Relaxed structures: Fm-3m Pd(111) on Cmc21 Ag2GeS3(100)

14 cells of Pd(111) on 2 of Ag2GeS3(100), with [2-31] along [010]; the film is strained by +1.8% and −4.1% in the plane and +1.4% along its normal. The learned potential PET-MAD placed the film on the substrate, for up to three pairs of terminations. DFT then relaxed up to 6 Å on each side of the interface, with the rest of the substrate held and the rest of the film rigid, and the same atoms of each slab alone.

The interface (Ag32Ge16Pd84S48), relaxed in r2SCAN+rVV10:
180
Lattice="0 6.995 0 -12.8606 0 0 0 0 48" pbc="T T F"
S -12.127 2.043 6.695
S -5.697 2.043 6.695
S -8.917 4.957 6.69
S -2.487 4.957 6.69
Ag -9.844 2.766 7.343
Ag -3.414 2.766 7.343
Ag -6.638 4.227 7.339
Ag -0.207 4.227 7.339
S -8.545 0.989 8.648
S -2.115 0.989 8.648
Ge -12.65 1.108 8.576
Ge -6.219 1.108 8.576
Ge -9.436 5.888 8.574
Ge -3.006 5.888 8.574
S -11.761 6.005 8.641
S -5.331 6.005 8.641
S -12.116 2.107 10.443
S -5.685 2.107 10.443
Ag -9.642 2.52 10.424
Ag -3.212 2.52 10.424
Ag -12.854 4.477 10.426
Ag -6.423 4.477 10.426
S -8.899 4.892 10.441
S -2.469 4.892 10.441
S -8.93 1.36 12.611
S -2.5 1.36 12.611
S -12.146 5.635 12.611
S -5.715 5.635 12.611
Ag -6.439 1.037 12.655
Ag -0.008 1.037 12.655
Ag -9.654 5.958 12.655
Ag -3.224 5.958 12.655
Ge -9.464 2.377 14.457
Ge -3.034 2.377 14.457
S -11.8 2.51 14.457
S -5.37 2.51 14.457
S -8.585 4.485 14.457
S -2.155 4.485 14.457
Ge -12.679 4.618 14.457
Ge -6.249 4.618 14.457
Ag -6.439 1.037 16.259
Ag -0.008 1.037 16.259
S -8.93 1.36 16.303
S -2.5 1.36 16.303
S -12.146 5.635 16.303
S -5.715 5.635 16.303
Ag -9.654 5.958 16.259
Ag -3.224 5.958 16.259
S -12.146 2.138 18.466
S -5.715 2.138 18.466
Ag -9.654 2.46 18.51
Ag -3.224 2.46 18.51
Ag -6.439 4.535 18.51
Ag -0.008 4.535 18.51
S -8.93 4.857 18.466
S -2.5 4.857 18.466
S -8.585 0.988 20.312
S -2.155 0.988 20.312
Ge -12.679 1.121 20.312
Ge -6.249 1.121 20.312
Ge -9.464 5.875 20.312
Ge -3.034 5.875 20.312
S -11.8 6.007 20.312
S -5.37 6.007 20.312
Ag -9.654 2.46 22.114
Ag -3.224 2.46 22.114
Ag -6.439 4.535 22.114
Ag -0.008 4.535 22.114
S -12.146 2.138 22.158
S -5.715 2.138 22.158
S -8.93 4.857 22.158
S -2.5 4.857 22.158
Ag -3.405 6.191 24.143
Ag -6.64 0.886 24.185
Ag -0.071 0.931 24.261
S -9.058 1.349 24.349
Ag -9.811 6.017 24.252
S -2.512 1.462 24.414
S -12.228 5.577 24.356
S -5.795 5.599 24.364
S -5.54 2.507 25.843
S -8.706 4.424 25.893
S -2.272 4.622 25.881
S -11.925 2.44 26.047
Ge -3.256 2.592 26.146
Ge -9.599 2.338 26.237
Ge -12.771 4.607 26.275
Ge -6.371 4.624 26.276
Ag -6.25 1.01 27.686
Ag -2.56 6.2 27.733
Ag -0.375 1.377 27.82
Ag -9.559 5.567 27.82
S -8.978 1.297 28.216
S -5.329 5.475 28.25
S -3.146 1.73 28.29
S -12.268 5.873 28.333
Pd -10.23 2.368 29.91
Pd -2.835 3.399 29.926
Pd -5.63 3.866 29.918
Pd -1.014 5.348 29.943
Pd -4.744 1.386 30.026
Pd -7.488 1.913 29.984
Pd -11.098 4.832 30.027
Pd -6.596 6.367 29.979
Pd -12.002 0.392 30.125
Pd -1.902 0.844 30.055
Pd -0.098 2.895 30.094
Pd -8.377 4.359 30.051
Pd -3.826 5.878 30.098
Pd -9.291 6.865 30.142
Pd -2.473 4.918 32.222
Pd -3.44 0.439 32.33
Pd -6.181 0.939 32.26
Pd -8.933 1.46 32.337
Pd -11.681 1.956 32.317
Pd -1.595 2.431 32.326
Pd -4.349 2.954 32.272
Pd -7.078 3.432 32.274
Pd -9.872 3.935 32.269
Pd -12.615 4.455 32.328
Pd -5.276 5.436 32.332
Pd -8.011 5.929 32.327
Pd -0.684 6.942 32.33
Pd -10.773 6.437 32.38
Pd -5.836 2.487 34.546
Pd -3.993 4.487 34.545
Pd -7.671 0.491 34.561
Pd -10.43 0.999 34.586
Pd -0.33 1.493 34.58
Pd -3.089 1.985 34.566
Pd -8.589 2.999 34.557
Pd -11.346 3.497 34.564
Pd -1.257 3.99 34.562
Pd -6.753 4.978 34.566
Pd -9.508 5.484 34.571
Pd -12.279 5.989 34.587
Pd -2.176 6.478 34.552
Pd -4.935 6.989 34.573
Pd -9.192 0.034 36.821
Pd -11.948 0.533 36.821
Pd -1.843 1.033 36.821
Pd -4.599 1.532 36.821
Pd -7.355 2.032 36.821
Pd -10.111 2.532 36.821
Pd -0.006 3.032 36.821
Pd -2.762 3.531 36.821
Pd -5.518 4.031 36.821
Pd -8.274 4.53 36.821
Pd -11.03 5.03 36.821
Pd -0.925 5.53 36.821
Pd -3.68 6.029 36.821
Pd -6.436 6.529 36.821
Pd -0.576 0.121 39.071
Pd -3.332 0.62 39.071
Pd -6.088 1.12 39.071
Pd -8.844 1.619 39.071
Pd -11.6 2.119 39.071
Pd -1.495 2.619 39.071
Pd -4.251 3.118 39.071
Pd -7.007 3.618 39.071
Pd -9.763 4.118 39.071
Pd -12.518 4.617 39.071
Pd -2.414 5.117 39.071
Pd -5.169 5.617 39.071
Pd -7.925 6.116 39.071
Pd -10.681 6.616 39.071
Pd -4.813 0.215 41.35
Pd -7.569 0.715 41.35
Pd -10.325 1.214 41.35
Pd -0.22 1.714 41.35
Pd -2.976 2.213 41.35
Pd -5.732 2.713 41.35
Pd -8.488 3.213 41.35
Pd -11.244 3.712 41.35
Pd -1.139 4.212 41.35
Pd -3.895 4.712 41.35
Pd -6.651 5.211 41.35
Pd -9.406 5.711 41.35
Pd -12.162 6.21 41.35
Pd -2.058 6.71 41.35

The strained slab of Fm-3m Pd(111) alone (Pd84), relaxed in r2SCAN+rVV10:
84
Lattice="0 6.995 0 -12.8606 0 0 0 0 25.6" pbc="T T F"
Pd -12.073 0.313 7.147
Pd -1.968 0.813 7.148
Pd -4.72 1.31 7.149
Pd -7.482 1.811 7.147
Pd -10.237 2.31 7.148
Pd -0.131 2.812 7.15
Pd -2.887 3.31 7.15
Pd -5.643 3.807 7.146
Pd -8.399 4.309 7.146
Pd -11.155 4.808 7.146
Pd -1.05 5.31 7.146
Pd -3.804 5.807 7.15
Pd -9.318 6.807 7.148
Pd -6.561 6.307 7.15
Pd -3.452 0.413 9.429
Pd -6.208 0.915 9.427
Pd -8.964 1.414 9.427
Pd -11.72 1.913 9.428
Pd -1.615 2.412 9.428
Pd -4.373 2.912 9.427
Pd -7.13 3.414 9.425
Pd -9.884 3.912 9.426
Pd -12.639 4.411 9.426
Pd -2.535 4.909 9.43
Pd -5.29 5.411 9.428
Pd -8.046 5.911 9.427
Pd -10.802 6.41 9.426
Pd -0.696 6.909 9.426
Pd -4.943 0.009 11.676
Pd -7.699 0.508 11.677
Pd -10.454 1.008 11.675
Pd -0.349 1.508 11.676
Pd -3.106 2.008 11.676
Pd -5.862 2.506 11.675
Pd -8.618 3.006 11.676
Pd -11.373 3.506 11.676
Pd -1.269 4.006 11.676
Pd -4.027 4.505 11.677
Pd -6.781 5.004 11.675
Pd -9.536 5.505 11.675
Pd -12.293 6.004 11.676
Pd -2.186 6.504 11.676
Pd -9.194 0.091 13.926
Pd -11.949 0.591 13.926
Pd -1.845 1.09 13.926
Pd -4.601 1.59 13.926
Pd -7.356 2.09 13.926
Pd -10.112 2.589 13.926
Pd -0.007 3.089 13.926
Pd -2.763 3.588 13.926
Pd -5.519 4.088 13.926
Pd -8.275 4.588 13.926
Pd -11.031 5.087 13.926
Pd -0.926 5.587 13.926
Pd -3.682 6.087 13.926
Pd -6.438 6.586 13.926
Pd -0.578 0.178 16.175
Pd -3.333 0.677 16.175
Pd -6.089 1.177 16.175
Pd -8.845 1.677 16.175
Pd -11.601 2.176 16.175
Pd -1.496 2.676 16.175
Pd -4.252 3.176 16.175
Pd -7.008 3.675 16.175
Pd -9.764 4.175 16.175
Pd -12.52 4.675 16.175
Pd -2.415 5.174 16.175
Pd -5.171 5.674 16.175
Pd -7.927 6.174 16.175
Pd -10.682 6.673 16.175
Pd -4.815 0.272 18.454
Pd -7.571 0.772 18.454
Pd -10.326 1.271 18.454
Pd -0.222 1.771 18.454
Pd -2.978 2.271 18.454
Pd -5.733 2.77 18.454
Pd -8.489 3.27 18.454
Pd -11.245 3.77 18.454
Pd -1.14 4.269 18.454
Pd -3.896 4.769 18.454
Pd -6.652 5.269 18.454
Pd -9.408 5.768 18.454
Pd -12.164 6.268 18.454
Pd -2.059 6.768 18.454
